Relaxed structures: Fm-3m SrSe(100) on P4/ncc Sr3SiO5(101)

9 cells of SrSe(100) on 2 of Sr3SiO5(101), with [01-1] along [10-1]; the film is strained by +4.1% and −3.4% in the plane and +0.1% along its normal. The learned potential PET-MAD placed the film on the substrate, for up to three pairs of terminations. DFT then relaxed up to 6 Å on each side of the interface, with the rest of the substrate held and the rest of the film rigid, and the same atoms of each slab alone.

The interface (140 O, 54 Se, 28 Si and 138 Sr atoms), relaxed in r2SCAN+rVV10:
360
Lattice="0 12.8065 0 -13.805 0 0 0 0 50.4" pbc="T T F"
O -13.766 10.204 6.506
O -6.864 10.204 6.506
O -8.892 7.38 6.59
O -1.989 7.38 6.59
O -12.37 1.945 6.698
O -5.467 1.945 6.698
Sr -8.928 10.963 6.99
Sr -2.026 10.963 6.99
Sr -12.565 4.508 7.237
Sr -5.662 4.508 7.237
O -7.774 0.419 7.283
O -0.871 0.419 7.283
O -11.413 6.673 7.251
O -4.511 6.673 7.251
Sr -13.543 8.153 7.36
Sr -6.641 8.153 7.36
O -7.773 3.084 7.498
O -0.871 3.084 7.498
Si -10.195 7.797 7.463
Si -3.293 7.797 7.463
O -10.77 9.324 7.472
O -3.867 9.324 7.472
Si -13.731 1.722 7.57
Si -6.829 1.722 7.57
Sr -10.073 1.694 7.707
Sr -3.17 1.694 7.707
Sr -12.473 11.625 7.665
Sr -5.57 11.625 7.665
Sr -8.968 5.219 7.971
Sr -2.065 5.219 7.971
O -10.372 12.399 8.674
O -3.47 12.399 8.674
O -10.986 3.827 8.917
O -4.084 3.827 8.917
O -13.799 5.536 9.028
O -6.896 5.536 9.028
O -9.69 7.47 9.007
O -2.787 7.47 9.007
O -13.206 1.483 9.117
O -6.304 1.483 9.117
O -8.151 10.284 9.307
O -1.249 10.284 9.307
Sr -11.655 6.468 10.032
Sr -4.753 6.468 10.032
O -13.074 8.526 9.974
O -6.171 8.526 9.974
Sr -8.164 12.787 10.027
Sr -1.262 12.787 10.027
O -9.342 2.217 10.246
O -2.44 2.217 10.246
Sr -10.439 9.832 10.189
Sr -3.536 9.832 10.189
O -12.821 11.162 10.32
O -5.918 11.162 10.32
Si -10.35 3.498 10.404
Si -3.447 3.498 10.404
Si -6.97 9.906 10.358
Si -0.067 9.906 10.358
Sr -6.956 3.432 10.503
Sr -0.054 3.432 10.503
Sr -11.667 0.495 10.767
Sr -4.765 0.495 10.767
O -9.553 4.858 10.807
O -2.651 4.858 10.807
Sr -8.205 7.003 10.806
Sr -1.302 7.003 10.806
O -11.43 3.058 11.552
O -4.527 3.058 11.552
O -10.354 7.875 11.706
O -3.451 7.875 11.706
O -7.627 9.651 11.847
O -0.725 9.651 11.847
O -9.629 12.027 11.869
O -2.726 12.027 11.869
O -6.902 0.997 12.01
O 0 0.997 12.01
O -12.729 5.813 12.165
O -5.826 5.813 12.165
Sr -9.074 1.924 12.936
Sr -2.172 1.924 12.936
O -7.627 3.948 12.941
O -0.725 3.948 12.941
Sr -12.525 8.327 12.936
Sr -5.623 8.327 12.936
O -11.43 10.541 13.238
O -4.527 10.541 13.238
Sr -10.354 5.429 13.271
Si -6.902 5.366 13.312
Sr -3.451 5.429 13.271
Si 0 5.366 13.312
Si -10.354 11.769 13.312
Si -3.451 11.769 13.312
O -7.979 6.595 13.386
O -1.076 6.595 13.386
Sr -6.902 11.706 13.352
Sr 0 11.706 13.352
O -11.079 0.381 13.682
O -4.176 0.381 13.682
Sr -12.525 2.405 13.687
Sr -5.623 2.405 13.687
Sr -9.074 8.808 13.687
Sr -2.172 8.808 13.687
O -9.278 11.322 14.458
O -2.375 11.322 14.458
O -10.354 3.332 14.613
O -3.451 3.332 14.613
O -13.08 5.108 14.754
O -6.178 5.108 14.754
O -11.079 7.484 14.776
O -4.176 7.484 14.776
O -6.902 9.26 14.917
O 0 9.26 14.917
O -7.979 1.27 15.072
O -1.076 1.27 15.072
Sr -8.182 3.784 15.843
Sr -1.28 3.784 15.843
Sr -11.633 10.187 15.843
Sr -4.731 10.187 15.843
O -13.08 12.211 15.849
O -6.178 12.211 15.849
O -9.278 5.997 16.145
O -2.375 5.997 16.145
Si -6.902 0.823 16.219
Si 0 0.823 16.219
Sr -10.354 0.886 16.178
Sr -3.451 0.886 16.178
Si -10.354 7.226 16.219
Si -3.451 7.226 16.219
O -12.729 2.051 16.293
O -5.826 2.051 16.293
Sr -6.902 7.163 16.259
Sr 0 7.163 16.259
Sr -11.633 4.265 16.594
Sr -4.731 4.265 16.594
O -9.629 8.644 16.589
O -2.726 8.644 16.589
Sr -8.182 10.668 16.594
Sr -1.28 10.668 16.594
O -11.43 6.779 17.365
O -4.527 6.779 17.365
O -10.354 11.595 17.52
O -3.451 11.595 17.52
O -7.627 0.565 17.661
O -0.725 0.565 17.661
O -9.629 2.941 17.683
O -2.726 2.941 17.683
O -6.902 4.717 17.824
O 0 4.717 17.824
O -12.729 9.534 17.979
O -5.826 9.534 17.979
Sr -9.074 5.644 18.75
Sr -2.172 5.644 18.75
O -7.627 7.668 18.756
O -0.725 7.668 18.756
Sr -12.525 12.048 18.75
Sr -5.623 12.048 18.75
O -11.43 1.454 19.052
O -4.527 1.454 19.052
Si -10.354 2.683 19.126
Si -3.451 2.683 19.126
Sr -10.354 9.15 19.085
Si -6.902 9.086 19.126
Sr -3.451 9.15 19.085
Si 0 9.086 19.126
Sr -6.902 2.62 19.166
Sr 0 2.62 19.166
O -7.979 10.315 19.2
O -1.076 10.315 19.2
O -11.079 4.101 19.496
O -4.176 4.101 19.496
Sr -12.525 6.125 19.502
Sr -5.623 6.125 19.502
Sr -9.074 12.528 19.502
Sr -2.172 12.528 19.502
O -9.278 2.236 20.273
O -2.375 2.236 20.273
O -10.354 7.052 20.427
O -3.451 7.052 20.427
O -13.08 8.828 20.569
O -6.178 8.828 20.569
O -11.079 11.204 20.59
O -4.176 11.204 20.59
O -6.919 0.208 20.651
O -0.012 0.198 20.69
O -7.981 4.887 20.954
O -1.087 4.965 20.974
Sr -4.777 1.003 21.634
O -13.007 3.178 21.601
Sr -1.233 7.509 21.573
Sr -11.703 1.057 21.722
O -6.019 3.167 21.667
Sr -8.237 7.524 21.699
Sr -10.425 4.511 21.866
Sr -3.497 4.584 21.961
O -2.441 9.657 22.009
Si -3.472 10.928 22.045
Si -13.784 4.519 22.09
Si -6.851 4.513 22.064
O -5.895 5.848 22.145
O -9.425 9.644 22.076
Si -10.408 10.946 22.07
Sr -0.074 11.022 22.175
O -12.758 5.782 22.255
Sr -4.681 8.051 22.321
Sr -7.018 10.929 22.264
Sr -8.192 1.559 22.405
Sr -1.323 1.607 22.386
Sr -11.567 8.036 22.418
O -9.547 12.297 22.447
O -2.648 12.287 22.425
O -2.643 6.608 23.244
O -4.591 10.558 23.172
O -11.599 10.709 23.15
O -9.757 6.346 23.266
O -6.248 0.369 23.446
O -10.4 2.543 23.443
O -3.443 2.295 23.523
O -13.248 0.825 23.61
O -0.616 4.15 23.572
O -7.419 4.183 23.573
O -13.791 8.404 23.652
O -6.966 8.499 23.755
O -4.261 4.961 24.538
Sr -2.094 9.126 24.524
Sr -5.475 2.812 24.57
Sr -6.552 6.365 24.642
Sr -12.417 2.941 24.674
Si -3.356 6.309 24.675
Si -10.19 6.336 24.83
Sr -13.559 6.354 24.862
O -4.304 7.614 24.878
O -0.378 11.547 24.858
Si -6.845 0.148 24.963
Sr -3.297 12.644 24.986
Si -13.708 0.28 25.11
O -8.064 1.261 25.074
O -11.069 7.691 25.062
O -7.351 11.404 25.116
Sr -10.141 12.575 25.074
Sr -9.067 3.534 25.217
Sr -2.215 3.506 25.317
O -11.182 5.08 25.264
Sr -8.944 9.151 25.259
Sr -12.57 9.786 25.305
Sr -5.354 9.759 25.407
O -1.217 1.196 25.589
O -8.813 6.214 25.705
O -2.159 6.091 25.758
O -5.652 0.676 25.931
O -12.342 0.727 25.958
O -3.186 10.521 25.969
O -10.562 10.564 26.119
Se -4.447 3.744 27.848
Se -13.715 3.858 27.801
Se -13.649 8.069 27.831
Sr -11.168 5.968 27.927
Sr -6.629 1.526 28.139
Sr -2.273 6.073 28.174
Sr -2.355 10.213 28.155
Sr -11.63 1.462 28.273
Sr -1.982 1.454 28.333
Se -9.093 3.652 28.269
Se -4.773 8.087 28.268
Sr -6.93 5.906 28.441
Se -8.921 8.198 28.382
Sr -11.149 10.312 28.379
Se -9.053 12.513 28.427
Se -13.73 12.085 28.533
Se -4.4 12.351 28.572
Sr -6.827 10.414 28.66
Se -11.386 5.942 31.244
Sr -13.671 3.847 31.34
Sr -4.464 3.768 31.347
Se -2.185 5.941 31.318
Sr -13.669 8.096 31.289
Se -11.457 1.683 31.414
Se -6.748 1.691 31.404
Se -2.129 1.718 31.409
Sr -9.116 3.749 31.379
Se -6.788 5.889 31.428
Sr -4.499 8.079 31.409
Se -2.198 10.134 31.446
Sr -9.101 8.068 31.453
Se -11.356 10.19 31.489
Sr -13.706 12.277 31.487
Sr -9.104 12.411 31.463
Sr -4.428 12.356 31.512
Se -6.8 10.229 31.559
Sr -11.385 1.667 34.536
Sr -6.783 1.667 34.536
Sr -2.182 1.667 34.536
Se -13.686 3.802 34.536
Se -9.084 3.802 34.536
Se -4.482 3.802 34.536
Sr -11.385 5.936 34.536
Sr -6.783 5.936 34.536
Sr -2.182 5.936 34.536
Se -13.686 8.071 34.536
Se -9.084 8.071 34.536
Se -4.482 8.071 34.536
Sr -11.385 10.205 34.536
Sr -6.783 10.205 34.536
Sr -2.182 10.205 34.536
Se -13.686 12.34 34.536
Se -9.084 12.34 34.536
Se -4.482 12.34 34.536
Se -11.385 1.667 37.664
Se -6.783 1.667 37.664
Se -2.182 1.667 37.664
Sr -13.686 3.802 37.664
Sr -9.084 3.802 37.664
Sr -4.482 3.802 37.664
Se -11.385 5.936 37.664
Se -6.783 5.936 37.664
Se -2.182 5.936 37.664
Sr -13.686 8.071 37.664
Sr -9.084 8.071 37.664
Sr -4.482 8.071 37.664
Se -11.385 10.205 37.664
Se -6.783 10.205 37.664
Se -2.182 10.205 37.664
Sr -13.686 12.34 37.664
Sr -9.084 12.34 37.664
Sr -4.482 12.34 37.664
Sr -11.38 1.672 40.794
Sr -6.778 1.672 40.794
Sr -2.176 1.672 40.794
Se -13.685 3.805 40.769
Se -9.084 3.805 40.769
Se -4.482 3.805 40.769
Sr -11.38 5.941 40.794
Sr -6.778 5.941 40.794
Sr -2.176 5.941 40.794
Se -13.685 8.074 40.769
Se -9.084 8.074 40.769
Se -4.482 8.074 40.769
Sr -11.38 10.21 40.794
Sr -6.778 10.21 40.794
Sr -2.176 10.21 40.794
Se -13.685 12.343 40.769
Se -9.084 12.343 40.769
Se -4.482 12.343 40.769
Sr -13.684 3.807 43.827
Sr -9.083 3.807 43.827
Sr -4.481 3.807 43.827
Sr -13.684 8.075 43.827
Sr -9.083 8.075 43.827
Sr -4.481 8.075 43.827
Sr -13.684 12.344 43.827
Sr -9.083 12.344 43.827
Sr -4.481 12.344 43.827
Se -11.385 1.672 43.909
Se -6.783 1.672 43.909
Se -2.181 1.672 43.909
Se -11.385 5.941 43.909
Se -6.783 5.941 43.909
Se -2.181 5.941 43.909
Se -11.385 10.21 43.909
Se -6.783 10.21 43.909
Se -2.181 10.21 43.909

The strained slab of Fm-3m SrSe(100) alone (54 Se and 54 Sr atoms), relaxed in r2SCAN+rVV10:
108
Lattice="0 12.8065 0 -13.805 0 0 0 0 28.8" pbc="T T F"
Se -13.687 3.808 6.592
Se -9.085 3.808 6.592
Se -4.483 3.808 6.592
Se -13.687 8.076 6.592
Se -9.085 8.076 6.592
Se -4.483 8.076 6.592
Se -13.687 12.345 6.592
Se -9.085 12.345 6.592
Se -4.483 12.345 6.592
Sr -11.385 1.673 6.673
Sr -6.783 1.673 6.673
Sr -2.181 1.673 6.673
Sr -11.385 5.941 6.673
Sr -6.783 5.941 6.673
Sr -2.181 5.941 6.673
Sr -11.385 10.21 6.673
Sr -6.783 10.21 6.673
Sr -2.181 10.21 6.673
Se -11.387 1.671 9.732
Se -6.785 1.671 9.732
Se -2.184 1.671 9.732
Sr -13.687 3.805 9.706
Sr -9.085 3.805 9.706
Sr -4.483 3.805 9.706
Se -11.387 5.94 9.732
Se -6.785 5.94 9.732
Se -2.184 5.94 9.732
Sr -13.687 8.073 9.706
Sr -9.085 8.073 9.706
Sr -4.483 8.073 9.706
Se -11.387 10.209 9.732
Se -6.785 10.209 9.732
Se -2.184 10.209 9.732
Sr -13.687 12.342 9.706
Sr -9.085 12.342 9.706
Sr -4.483 12.342 9.706
Sr -11.386 1.669 12.835
Sr -6.784 1.669 12.835
Sr -2.183 1.669 12.835
Se -13.687 3.803 12.835
Se -9.085 3.803 12.835
Se -4.484 3.803 12.835
Sr -11.386 5.937 12.835
Sr -6.784 5.937 12.835
Sr -2.183 5.937 12.835
Se -13.687 8.072 12.835
Se -9.085 8.072 12.835
Se -4.484 8.072 12.835
Sr -11.386 10.206 12.835
Sr -6.784 10.206 12.835
Sr -2.183 10.206 12.835
Se -13.687 12.341 12.835
Se -9.085 12.341 12.835
Se -4.484 12.341 12.835
Se -11.386 1.669 15.963
Se -6.784 1.669 15.963
Se -2.183 1.669 15.963
Sr -13.687 3.803 15.963
Sr -9.085 3.803 15.963
Sr -4.484 3.803 15.963
Se -11.386 5.937 15.963
Se -6.784 5.937 15.963
Se -2.183 5.937 15.963
Sr -13.687 8.072 15.963
Sr -9.085 8.072 15.963
Sr -4.484 8.072 15.963
Se -11.386 10.206 15.963
Se -6.784 10.206 15.963
Se -2.183 10.206 15.963
Sr -13.687 12.341 15.963
Sr -9.085 12.341 15.963
Sr -4.484 12.341 15.963
Sr -11.381 1.673 19.094
Sr -6.779 1.673 19.094
Sr -2.178 1.673 19.094
Se -13.687 3.806 19.068
Se -9.085 3.806 19.068
Se -4.484 3.806 19.068
Sr -11.381 5.942 19.094
Sr -6.779 5.942 19.094
Sr -2.178 5.942 19.094
Se -13.687 8.075 19.068
Se -9.085 8.075 19.068
Se -4.484 8.075 19.068
Sr -11.381 10.211 19.094
Sr -6.779 10.211 19.094
Sr -2.178 10.211 19.094
Se -13.687 12.344 19.068
Se -9.085 12.344 19.068
Se -4.484 12.344 19.068
Sr -13.686 3.808 22.126
Sr -9.084 3.808 22.126
Sr -4.482 3.808 22.126
Sr -13.686 8.076 22.126
Sr -9.084 8.076 22.126
Sr -4.482 8.076 22.126
Sr -13.686 12.345 22.126
Sr -9.084 12.345 22.126
Sr -4.482 12.345 22.126
Se -11.386 1.674 22.208
Se -6.784 1.674 22.208
Se -2.183 1.674 22.208
Se -11.386 5.942 22.208
Se -6.784 5.942 22.208
Se -2.183 5.942 22.208
Se -11.386 10.211 22.208
Se -6.784 10.211 22.208
Se -2.183 10.211 22.208

The interface (140 O, 54 Se, 28 Si and 138 Sr atoms), relaxed in r2SCAN+rVV10:
360
Lattice="0 12.8065 0 -13.805 0 0 0 0 51.2" pbc="T T F"
O -10.271 3.871 6.825
O -3.369 3.871 6.825
O -9.015 8.494 7.065
O -2.112 8.494 7.065
O -12.316 1.2 7.197
O -5.414 1.2 7.197
Sr -12.343 4.569 7.351
Sr -5.441 4.569 7.351
O -11.396 6.963 7.656
O -4.494 6.963 7.656
Sr -9.12 11.008 7.698
Sr -2.217 11.008 7.698
O -7.866 0.323 7.817
O -0.964 0.323 7.817
Sr -10.045 1.854 7.895
Sr -3.142 1.854 7.895
O -7.381 3.02 8.042
O -0.479 3.02 8.042
Si -10.323 8.158 7.988
Si -3.42 8.158 7.988
Si -13.64 1.524 8.06
Si -6.737 1.524 8.06
Sr -9.067 5.146 8.232
Sr -2.164 5.146 8.232
O -11.189 9.567 8.195
O -4.287 9.567 8.195
Sr -13.697 8.036 8.255
Sr -6.794 8.036 8.255
Sr -12.426 11.719 8.465
Sr -5.524 11.719 8.465
O -6.938 5.875 9.297
O -0.036 5.875 9.297
O -10.351 12.253 9.302
O -3.448 12.253 9.302
O -9.649 7.676 9.421
O -2.747 7.676 9.421
O -13.176 1.247 9.631
O -6.273 1.247 9.631
O -11.265 3.96 9.55
O -4.362 3.96 9.55
O -7.82 10.261 9.617
O -0.918 10.261 9.617
Sr -8.212 0.062 10.536
Sr -1.309 0.062 10.536
Sr -11.6 6.45 10.483
Sr -4.698 6.45 10.483
O -9.366 2.294 10.615
O -2.464 2.294 10.615
O -12.978 8.516 10.621
O -6.075 8.516 10.621
Sr -13.766 3.459 10.749
Sr -6.864 3.459 10.749
Sr -10.399 9.89 10.849
Sr -3.496 9.89 10.849
Si -10.399 3.544 10.868
Si -3.497 3.544 10.868
Si -13.761 9.915 10.913
Si -6.859 9.915 10.913
O -12.739 11.172 10.998
O -5.837 11.172 10.998
Sr -11.634 0.564 11.328
Sr -4.731 0.564 11.328
O -9.562 4.891 11.27
O -2.66 4.891 11.27
Sr -8.224 6.952 11.275
Sr -1.321 6.952 11.275
O -11.43 3.058 12.04
O -4.527 3.058 12.04
O -10.354 7.875 12.195
O -3.451 7.875 12.195
O -7.627 9.651 12.336
O -0.725 9.651 12.336
O -9.629 12.027 12.358
O -2.726 12.027 12.358
O -6.902 0.997 12.499
O 0 0.997 12.499
O -12.729 5.813 12.654
O -5.826 5.813 12.654
Sr -9.074 1.924 13.425
Sr -2.172 1.924 13.425
O -7.627 3.948 13.43
O -0.725 3.948 13.43
Sr -12.525 8.327 13.425
Sr -5.623 8.327 13.425
O -11.43 10.541 13.726
O -4.527 10.541 13.726
Sr -10.354 5.429 13.76
Si -6.902 5.366 13.8
Sr -3.451 5.429 13.76
Si 0 5.366 13.8
Sr -6.902 11.706 13.841
Sr 0 11.706 13.841
Si -10.354 11.769 13.8
Si -3.451 11.769 13.8
O -7.979 6.595 13.875
O -1.076 6.595 13.875
O -11.079 0.381 14.171
O -4.176 0.381 14.171
Sr -12.525 2.405 14.176
Sr -5.623 2.405 14.176
Sr -9.074 8.808 14.176
Sr -2.172 8.808 14.176
O -9.278 11.322 14.947
O -2.375 11.322 14.947
O -10.354 3.332 15.102
O -3.451 3.332 15.102
O -13.08 5.108 15.243
O -6.178 5.108 15.243
O -11.079 7.484 15.265
O -4.176 7.484 15.265
O -6.902 9.26 15.406
O 0 9.26 15.406
O -7.979 1.27 15.561
O -1.076 1.27 15.561
Sr -8.182 3.784 16.332
Sr -1.28 3.784 16.332
Sr -11.633 10.187 16.332
Sr -4.731 10.187 16.332
O -13.08 12.211 16.337
O -6.178 12.211 16.337
O -9.278 5.997 16.633
O -2.375 5.997 16.633
Si -6.902 0.823 16.707
Si 0 0.823 16.707
Sr -10.354 0.886 16.667
Sr -3.451 0.886 16.667
Si -10.354 7.226 16.707
Sr -6.902 7.163 16.748
Si -3.451 7.226 16.707
Sr 0 7.163 16.748
O -12.729 2.051 16.782
O -5.826 2.051 16.782
Sr -11.633 4.265 17.083
Sr -4.731 4.265 17.083
O -9.629 8.644 17.078
O -2.726 8.644 17.078
Sr -8.182 10.668 17.083
Sr -1.28 10.668 17.083
O -11.43 6.779 17.854
O -4.527 6.779 17.854
O -10.354 11.595 18.009
O -3.451 11.595 18.009
O -7.627 0.565 18.15
O -0.725 0.565 18.15
O -9.629 2.941 18.172
O -2.726 2.941 18.172
O -6.902 4.717 18.313
O 0 4.717 18.313
O -12.729 9.534 18.468
O -5.826 9.534 18.468
Sr -9.074 5.644 19.239
Sr -2.172 5.644 19.239
O -7.627 7.668 19.244
O -0.725 7.668 19.244
Sr -12.525 12.048 19.239
Sr -5.623 12.048 19.239
O -11.43 1.454 19.54
O -4.527 1.454 19.54
Si -10.354 2.683 19.614
Si -3.451 2.683 19.614
Sr -10.354 9.15 19.574
Si -6.902 9.086 19.614
Sr -3.451 9.15 19.574
Si 0 9.086 19.614
Sr -6.902 2.62 19.655
Sr 0 2.62 19.655
O -7.979 10.315 19.689
O -1.076 10.315 19.689
O -11.079 4.101 19.985
O -4.176 4.101 19.985
Sr -12.525 6.125 19.99
Sr -5.623 6.125 19.99
Sr -9.074 12.528 19.99
Sr -2.172 12.528 19.99
O -9.278 2.236 20.761
O -2.375 2.236 20.761
O -10.354 7.052 20.916
O -3.451 7.052 20.916
O -6.887 0.239 21.085
O -13.08 8.828 21.057
O -6.178 8.828 21.057
O -11.079 11.204 21.079
O -4.176 11.204 21.079
O -13.79 0.192 21.161
O -7.799 5.011 21.269
O -0.916 5.127 21.322
Sr -11.692 1.135 22.147
Sr -4.673 1.088 22.053
O -13.025 3.169 22.059
Sr -8.222 7.467 22.127
Sr -1.264 7.531 22.119
O -6.044 3.151 22.209
O -9.312 9.669 22.444
O -2.361 9.702 22.404
Si -6.877 4.526 22.516
Si -0.015 4.505 22.547
Si -3.398 10.945 22.505
Sr -0.019 10.941 22.536
Si -10.302 10.957 22.489
Sr -6.93 10.957 22.465
Sr -3.345 4.734 22.61
Sr -10.377 4.487 22.657
O -9.497 12.366 22.708
Sr -8.092 1.607 22.813
O -5.839 5.751 22.838
O -2.606 12.332 22.813
Sr -1.232 1.604 22.868
Sr -11.653 7.959 22.913
Sr -4.76 8.024 22.904
O -12.75 5.673 22.978
O -1.033 4.061 23.736
O -6.021 0.344 23.84
O -7.814 4.156 23.798
O -4.362 10.566 23.793
O -11.284 10.692 23.781
O -9.803 6.608 23.852
O -2.776 6.931 23.883
O -13.108 0.648 24.094
O -3.446 2.097 24.066
O -10.417 2.282 24.104
O -13.797 8.546 24.138
O -6.946 8.531 24.111
Sr -5.582 2.877 24.939
O -7.718 11.369 24.897
Sr -8.944 9.229 25.04
Sr -2.074 9.254 24.992
Sr -10.141 0.067 25.052
O -0.608 11.291 25.077
Si -6.862 12.734 25.173
O -3.849 5.072 25.326
Sr -3.406 12.776 25.259
O -7.872 1.183 25.376
Sr -6.643 6.233 25.411
Si -3.302 6.604 25.429
Si -13.651 12.705 25.439
Si -10.198 6.505 25.45
Sr -13.549 6.231 25.578
O -4.542 7.678 25.64
Sr -12.49 2.812 25.668
O -11.302 7.727 25.69
Sr -2.264 3.302 25.823
O -10.798 5.021 25.805
Sr -12.528 9.849 25.757
Sr -5.7 9.887 25.761
Sr -8.8 3.4 25.95
O -0.992 0.85 26.122
O -8.893 7.012 26.261
O -2.012 7.083 26.344
O -12.284 12.426 26.326
O -5.725 12.443 26.295
O -6.647 4.124 26.523
O -0.288 4.168 26.606
Se -8.195 10.234 28.241
Se -3.588 10.358 28.172
Se -3.596 1.827 28.399
Sr -10.327 7.985 28.503
Sr -1.165 12.629 28.521
Se -8.55 1.752 28.727
Sr -6.016 3.895 28.725
Sr -1.554 8.001 28.701
Sr -6.008 12.574 28.651
Sr -1.06 4.093 28.842
Se -12.944 10.133 28.77
Sr -10.822 12.398 28.774
Se -12.688 1.928 28.88
Se -12.78 6.261 28.905
Se -3.721 5.92 28.984
Sr -5.864 8.022 28.993
Sr -10.588 4.116 29.069
Se -8.151 6 29.09
Sr -3.626 1.823 31.787
Sr -12.876 10.272 31.849
Sr -8.272 10.323 31.847
Se -5.945 12.454 31.791
Se -1.349 12.481 31.772
Sr -12.849 1.795 31.933
Sr -8.284 1.791 31.863
Sr -12.851 6.141 31.937
Se -10.505 8.22 31.863
Se -1.416 8.207 31.893
Se -5.915 8.266 31.944
Sr -3.608 10.374 31.862
Se -10.57 12.416 31.864
Se -10.568 3.949 32.018
Se -5.958 3.856 31.956
Se -1.311 3.925 31.953
Sr -3.652 6.005 31.961
Sr -8.225 6.059 32.014
Se -12.851 1.795 35.018
Se -8.249 1.795 35.018
Se -3.647 1.795 35.018
Sr -10.55 3.929 35.018
Sr -5.948 3.929 35.018
Sr -1.347 3.929 35.018
Se -12.851 6.064 35.018
Se -8.249 6.064 35.018
Se -3.647 6.064 35.018
Sr -10.55 8.198 35.018
Sr -5.948 8.198 35.018
Sr -1.347 8.198 35.018
Se -12.851 10.333 35.018
Se -8.249 10.333 35.018
Se -3.647 10.333 35.018
Sr -10.55 12.467 35.018
Sr -5.948 12.467 35.018
Sr -1.347 12.467 35.018
Sr -12.851 1.795 38.147
Sr -8.249 1.795 38.147
Sr -3.647 1.795 38.147
Se -10.55 3.929 38.147
Se -5.948 3.929 38.147
Se -1.347 3.929 38.147
Sr -12.851 6.064 38.147
Sr -8.249 6.064 38.147
Sr -3.647 6.064 38.147
Se -10.55 8.198 38.147
Se -5.948 8.198 38.147
Se -1.347 8.198 38.147
Sr -12.851 10.333 38.147
Sr -8.249 10.333 38.147
Sr -3.647 10.333 38.147
Se -10.55 12.467 38.147
Se -5.948 12.467 38.147
Se -1.347 12.467 38.147
Se -12.851 1.798 41.251
Se -8.249 1.798 41.251
Se -3.647 1.798 41.251
Sr -10.545 3.934 41.277
Sr -5.943 3.934 41.277
Sr -1.341 3.934 41.277
Se -12.851 6.067 41.251
Se -8.249 6.067 41.251
Se -3.647 6.067 41.251
Sr -10.545 8.203 41.277
Sr -5.943 8.203 41.277
Sr -1.341 8.203 41.277
Se -12.851 10.336 41.251
Se -8.249 10.336 41.251
Se -3.647 10.336 41.251
Sr -10.545 12.472 41.277
Sr -5.943 12.472 41.277
Sr -1.341 12.472 41.277
Sr -12.849 1.8 44.309
Sr -8.248 1.8 44.309
Sr -3.646 1.8 44.309
Sr -12.849 6.068 44.309
Sr -8.248 6.068 44.309
Sr -3.646 6.068 44.309
Sr -12.849 10.337 44.309
Sr -8.248 10.337 44.309
Sr -3.646 10.337 44.309
Se -10.55 3.934 44.391
Se -5.948 3.934 44.391
Se -1.347 3.934 44.391
Se -10.55 8.203 44.391
Se -5.948 8.203 44.391
Se -1.347 8.203 44.391
Se -10.55 12.472 44.391
Se -5.948 12.472 44.391
Se -1.347 12.472 44.391
